Relaxed surfaces of Y5S7 (C2/m)

Miller indices refer to the conventional cell with roughly a = 12.8 Å, b = 3.8 Å, c = 11.6 Å, beta = 104.7°. A slab's termination, or an adsorbate's site, needn't be the most stable one. Unless it was free, the lattice is the bulk crystal's, which may come from another functional.

A (203) slab (28 S and 20 Y atoms), relaxed in r2SCAN with the first 15 atoms held:
48
Lattice="3.8101 0 0 -1.9051 24.8903 0 0 0 27.2443" pbc="T T F"
Y 1.905 22.886 11.698
Y 0 19.155 12.173
Y 1.905 15.424 12.648
S 0 2.129 13.446
S 0 5.688 13.504
S 1.905 20.58 13.542
S 0 9.578 13.622
Y 1.905 11.463 13.587
Y 1.905 7.692 13.657
S 0 13.467 13.74
S 0 23.465 13.702
S 0 17.026 13.798
Y 1.905 3.731 14.596
Y 0 0 15.071
Y 0 21.159 15.547
S 1.905 15.498 7.617
S 0 11.39 8.203
Y 1.905 13.107 8.912
Y 0 16.571 9.087
S 1.905 3.861 10.377
Y 0 9.816 10.443
S 1.905 0.05 10.633
S 1.905 7.754 10.63
S 0 21.338 10.61
S 0 14.523 10.655
S 1.905 17.7 10.743
Y 0 1.912 10.822
Y 0 5.752 10.833
S 1.905 11.55 11.06
S 1.905 7.542 16.175
S 1.905 1.46 16.37
Y 0 13.333 16.41
S 0 4.386 16.644
S 1.905 11.307 16.619
Y 0 17.112 16.61
S 1.905 19.211 16.604
S 1.905 15.187 16.705
S 1.905 22.746 16.75
Y 0 9.204 16.911
Y 1.905 5.838 18.267
Y 0 2.203 18.473
S 0 7.603 19.023
S 0 17.504 19.297
Y 1.905 19.294 19.265
Y 1.905 23.177 19.337
S 1.905 0.114 19.496
S 1.905 3.617 19.679
S 0 21.228 19.85

A (20-3) slab (42 S and 30 Y atoms), relaxed in r2SCAN with the first 26 atoms held:
72
Lattice="7.6203 0 0 1.9051 19.8245 0 0 0 26.216" pbc="T T F"
S 1.905 16.496 11.289
S 5.715 16.496 11.289
S 3.81 13.171 11.572
S 7.62 13.171 11.572
S 1.905 9.634 12.117
S 5.715 9.634 12.117
S 1.905 5.821 12.515
S 5.715 5.821 12.515
Y 3.81 7.857 12.97
Y 7.62 7.857 12.97
Y 3.81 15.621 12.959
Y 7.62 15.621 12.959
Y 3.81 3.935 13.108
Y 7.62 3.935 13.108
Y 3.81 0.014 13.246
Y 7.62 0.014 13.246
Y 1.905 12.074 13.257
Y 5.715 12.074 13.257
S 1.905 2.05 13.701
S 5.715 2.05 13.701
S 3.81 18.061 14.099
S 7.62 18.061 14.099
S 1.905 14.524 14.644
S 5.715 14.524 14.644
S 3.81 11.199 14.927
S 7.62 11.199 14.927
S 5.715 2.593 8.11
S 1.898 18.588 8.075
S 5.722 18.588 8.075
S 7.62 14.787 8.331
S 3.81 14.831 8.377
S 3.804 11.137 8.841
S 7.627 11.131 8.843
Y 3.955 1.009 9.402
Y 7.475 1.009 9.402
Y 1.911 13.29 9.432
Y 5.709 13.294 9.432
Y 7.62 17.237 9.368
Y 3.81 17.321 9.413
S 3.866 7.298 9.534
S 7.565 7.298 9.537
Y 1.905 9.327 9.503
Y 5.716 9.348 9.499
Y 5.715 4.954 9.721
Y 1.905 5.508 9.966
S 3.605 3.517 10.472
S 7.825 3.517 10.472
S 1.905 0.039 11.042
S 7.62 19.777 11.105
S 5.715 7.918 15.111
S 1.905 7.831 15.174
S 3.605 4.353 15.744
S 7.825 4.353 15.744
Y 1.905 2.363 16.25
Y 5.715 2.917 16.495
S 3.866 0.573 16.679
S 7.565 0.573 16.682
Y 7.62 18.347 16.717
Y 3.811 18.368 16.713
Y 3.955 6.862 16.814
Y 7.475 6.862 16.814
Y 1.905 10.374 16.803
Y 5.715 10.458 16.848
Y 3.804 14.406 16.784
Y 7.627 14.401 16.784
S 1.911 16.558 17.375
S 5.708 16.564 17.373
S 1.905 12.865 17.839
S 5.715 12.908 17.885
S 5.715 5.278 18.106
S 3.817 9.107 18.141
S 7.613 9.107 18.141

A (10-2) slab (28 S and 20 Y atoms), relaxed in r2SCAN with the first 14 atoms held:
48
Lattice="3.8101 0 0 0 25.3831 0 0 0 27.2892" pbc="T T F"
Y 0 2.27 12.002
Y 1.905 5.823 12.216
Y 0 9.956 13.104
S 1.905 15.808 13.214
S 0 23.217 13.334
S 1.905 19.639 13.367
S 1.905 1.165 13.53
Y 0 13.857 13.53
S 0 4.496 13.726
S 1.905 8.074 13.693
S 1.905 11.905 13.846
Y 0 17.757 13.956
Y 1.905 21.89 14.844
Y 0 0.06 15.058
S 0 9.633 7.868
Y 1.905 8.36 9.268
Y 0 11.56 9.622
S 0 21.751 10.292
S 0 0.031 10.441
S 0 14.116 10.4
S 0 17.941 10.53
S 0 7.03 10.623
Y 1.905 16.004 10.608
Y 1.905 19.902 10.744
S 1.905 3.633 10.76
S 1.905 10.38 11.057
Y 1.905 23.79 11.239
Y 1.905 4.189 15.707
S 0 14.096 16
S 1.905 17.477 16.143
Y 1.905 8.254 16.515
S 0 10.256 16.502
S 0 20.985 16.534
S 1.905 24.114 16.459
S 0 2.372 16.584
S 0 6.133 16.573
Y 1.905 12.383 16.729
Y 0 15.961 17.918
Y 1.905 19.587 18.146
Y 0 23.395 18.516
S 1.905 14.275 18.739
Y 0 2.019 19.18
Y 0 6.033 19.203
S 1.905 7.824 19.214
S 0 18.221 19.317
S 1.905 0.181 19.478
S 1.905 4.026 19.535
S 1.905 21.902 19.542

A (10-2) slab (42 S and 30 Y atoms), relaxed in r2SCAN with the first 14 atoms held:
72
Lattice="3.8101 0 0 0 25.3831 0 0 0 32.9729" pbc="T T F"
Y 1.905 21.89 14.844
Y 0 0.06 15.058
Y 1.905 4.192 15.946
S 0 10.044 16.056
S 0 13.875 16.208
S 1.905 17.454 16.176
Y 1.905 8.093 16.372
S 0 20.785 16.372
S 0 2.311 16.535
S 1.905 24.116 16.568
S 0 6.142 16.688
Y 1.905 11.994 16.797
Y 0 16.127 17.685
Y 1.905 19.679 17.9
S 0 9.685 7.951
Y 1.905 8.378 9.318
Y 0 11.573 9.748
S 0 17.971 10.295
S 0 25.339 10.277
S 0 21.782 10.392
S 0 14.131 10.537
S 1.905 3.594 10.557
S 0 6.95 10.589
Y 1.905 16.072 10.669
Y 1.905 19.916 10.678
S 1.905 10.367 11.142
Y 1.905 23.85 11.335
Y 0 2.2 11.697
Y 1.905 5.684 12.159
Y 0 9.936 13.219
S 1.905 0.902 13.326
S 1.905 15.922 13.294
S 1.905 19.611 13.298
S 0 23.205 13.434
Y 0 13.872 13.463
S 0 4.403 13.712
S 1.905 8.001 13.711
S 1.905 11.991 13.891
Y 0 17.825 14.189
Y 0 23.741 18.722
S 1.905 4.198 18.865
S 0 11.667 19.037
Y 0 2.209 19.139
S 1.905 8.002 19.138
S 1.905 15.182 19.331
S 0 18.353 19.354
S 1.905 0.252 19.563
S 1.905 21.925 19.58
Y 0 6.08 19.812
Y 1.905 10.278 20.55
Y 0 13.902 20.74
Y 1.905 17.957 21.364
S 0 2.489 21.684
S 1.905 5.822 21.96
S 1.905 12.548 22.134
S 0 9.42 22.28
S 0 16.193 22.308
S 0 19.902 22.297
Y 1.905 22.082 22.37
S 0 24.074 22.41
Y 1.905 0.823 22.507
Y 0 4.323 23.663
Y 1.905 7.968 23.898
Y 0 11.772 24.206
S 1.905 2.652 24.511
Y 0 15.773 24.908
Y 0 19.74 24.938
S 1.905 21.531 25.019
S 0 6.608 25.065
S 1.905 13.937 25.178
S 1.905 10.308 25.261
S 1.905 17.754 25.317

A (314) slab (42 S and 30 Y atoms), relaxed in r2SCAN with the first 29 atoms held:
72
Lattice="8.5997 0 0 -0.6662 17.435 0 0 0 27.6821" pbc="T T F"
S 7.765 11.985 11.745
Y 1.47 6.208 12.023
S 1.799 9.131 11.991
S 4.192 6.503 12.173
S 8.454 1.677 12.326
Y 5.253 12.311 12.622
Y 2.532 2.178 12.661
Y 7.745 9.48 12.7
S 5.21 2.68 12.996
S 0.206 15.289 13.149
S 2.599 12.661 13.331
Y 2.928 15.583 13.299
S 5.233 9.807 13.578
S 7.867 6.952 13.824
Y 7.538 4.03 13.857
S 1.66 4.324 14.006
S 5.256 16.934 14.159
Y 0 0 14.494
Y 5.213 7.302 14.533
Y 2.721 10.133 14.455
S 2.678 0.501 14.829
S 6.274 13.111 14.982
Y 0.396 13.405 15.132
S 0.067 10.483 15.164
S 2.701 7.628 15.411
Y 5.006 1.852 15.69
S 5.335 4.774 15.657
S 7.727 2.146 15.839
S 2.723 14.755 15.992
S -0.029 4.467 7.577
S 2.107 1.752 8.045
Y 2.504 4.7 8.191
S 4.944 6.014 8.632
Y 7.643 6.449 9.052
Y 1.45 16.834 9.097
S 1.716 7.065 9.339
S 5.903 2.132 9.455
Y -0.049 2.528 9.538
S 1.345 14.115 9.544
S 7.556 16.983 9.735
Y 4.143 8.367 10.298
S 6.838 8.609 10.348
S 4.189 11.125 10.255
S 2.368 3.893 10.648
Y 5.124 4.276 10.781
Y 1.793 11.808 10.905
Y 7.671 14.557 10.884
S 7.752 4.86 11.177
S 3.392 -0.001 11.296
Y 6.133 0.353 11.457
S 5.103 14.845 11.577
Y 0.195 7.923 16.124
Y 2.663 5.035 16.251
Y 5.385 15.261 16.316
S -0.523 15.749 16.557
Y 6.326 11.259 16.845
S 3.669 10.945 16.873
S 6.299 8.3 17.138
S 2.896 2.605 17.488
S 0.43 5.607 17.538
Y 1.753 17.115 17.535
S 0.206 12.426 17.824
S 4.498 17.402 17.765
Y 6.498 5.726 17.879
Y 0.266 2.929 18.08
Y 2.868 13.166 18.085
S 5.539 13.547 18.546
Y 8.006 14.698 18.906
S 0.251 0.398 19.276
S 6.576 3.647 19.486
S 1.91 15.179 19.557
Y 6.446 1.12 19.666

A (311) slab (28 S and 20 Y atoms), relaxed in r2SCAN with the first 22 atoms held:
48
Lattice="8.5997 0 0 0.3371 12.2086 0 0 0 25.3775" pbc="T T F"
Y 2.68 5.418 10.743
S 1.21 9.687 11.146
Y 3.931 10.017 11.147
S 6.259 11.61 11.306
Y 0 0 11.38
S 0.169 6.104 11.38
S 2.678 0.599 11.453
Y 5.006 2.192 11.613
S 7.727 2.522 11.614
Y 6.256 6.791 12.017
S 3.602 7.422 12.492
S 2.802 3.667 12.886
Y 0.148 4.298 13.361
S 7.277 8.568 13.763
Y 1.399 8.898 13.764
S 3.727 10.491 13.924
S 6.236 4.985 13.998
Y 6.405 11.089 13.998
S 0.483 11.688 14.071
Y 2.474 1.072 14.231
S 5.195 1.402 14.232
Y 3.724 5.672 14.634
S 7.639 5.835 7.678
Y 5.274 6.633 8.415
S 3.862 10.872 8.426
S 8.48 0.554 8.608
S 2.765 7.234 8.694
S 5.196 1.94 8.777
Y 6.334 11.656 8.764
Y 2.531 1.087 8.867
S 1.763 3.613 8.965
Y 7.716 3.399 9.102
Y 0.257 7.693 9.36
S 6.265 8.608 9.824
S 5.339 4.839 10.326
S 1.065 6.251 15.051
S 0.14 2.482 15.553
Y 6.148 3.396 16.018
Y 7.289 7.69 16.276
S 4.642 7.476 16.412
Y 3.873 10.002 16.511
S 1.209 9.149 16.601
Y 0.408 11.642 16.614
S 3.64 3.855 16.684
S 6.524 10.535 16.77
S 2.543 0.217 16.952
Y 1.13 4.456 16.962
S 7.365 5.254 17.7

A (313) slab (35 S and 25 Y atoms), relaxed in r2SCAN:
60
Lattice="8.5997 0 0 -3.1983 15.3664 0 0 0 25.778" pbc="T T F"
S -0.088 3.711 7.581
S 1.087 12.939 8.019
Y 2.451 3.984 8.136
S 2.17 1.2 8.226
S 4.943 5.234 8.449
Y 3.38 14.023 8.601
Y -0.946 5.835 8.848
S 1.7 6.456 9.094
S 4.159 11.412 9.139
S 6.04 1.261 9.493
Y -0.623 14.306 9.488
S 6.694 8.234 9.618
Y 0.082 1.986 9.816
Y 4.144 7.52 9.891
Y 1.731 11.341 10.146
S 5.396 14.519 10.306
S 2.383 3.462 10.695
Y 5.149 3.626 10.695
S -0.74 11.779 11.027
S -0.866 4.418 11.055
S 1.878 8.88 11.378
Y 5.232 12.036 11.521
S 0.313 15.08 11.774
Y 1.542 5.955 11.946
Y -0.87 9.172 11.93
S 4.329 5.979 11.967
Y 3.036 15.283 11.969
S 2.639 12.45 12.461
S -0.153 1.472 12.675
Y 2.532 1.944 12.889
S 5.233 9.627 12.889
S 5.217 2.417 13.103
S -0.773 6.804 13.317
Y 7.429 3.971 13.809
Y 2.736 10.082 13.848
S -2.463 13.275 13.811
Y 0.324 13.299 13.832
S 1.553 4.175 14.004
Y 5.234 7.219 14.257
S -0.012 10.375 14.4
S 2.732 14.837 14.723
S 2.606 7.475 14.751
Y 8.515 0.263 15.084
S 2.681 0.426 15.083
S 5.07 4.736 15.472
Y 0.135 7.914 15.632
Y -2.278 11.734 15.887
Y 4.982 1.903 15.962
S 3.772 11.021 16.16
S 7.624 2.627 16.285
Y 2.489 4.949 16.29
S 6.307 7.843 16.639
S 0.166 12.798 16.684
Y 2.812 13.419 16.93
Y 7.086 5.232 17.177
S 5.523 14.021 17.329
S 2.895 2.688 17.552
Y -0.586 15.271 17.642
S 0.779 6.316 17.759
S 5.152 0.177 18.197
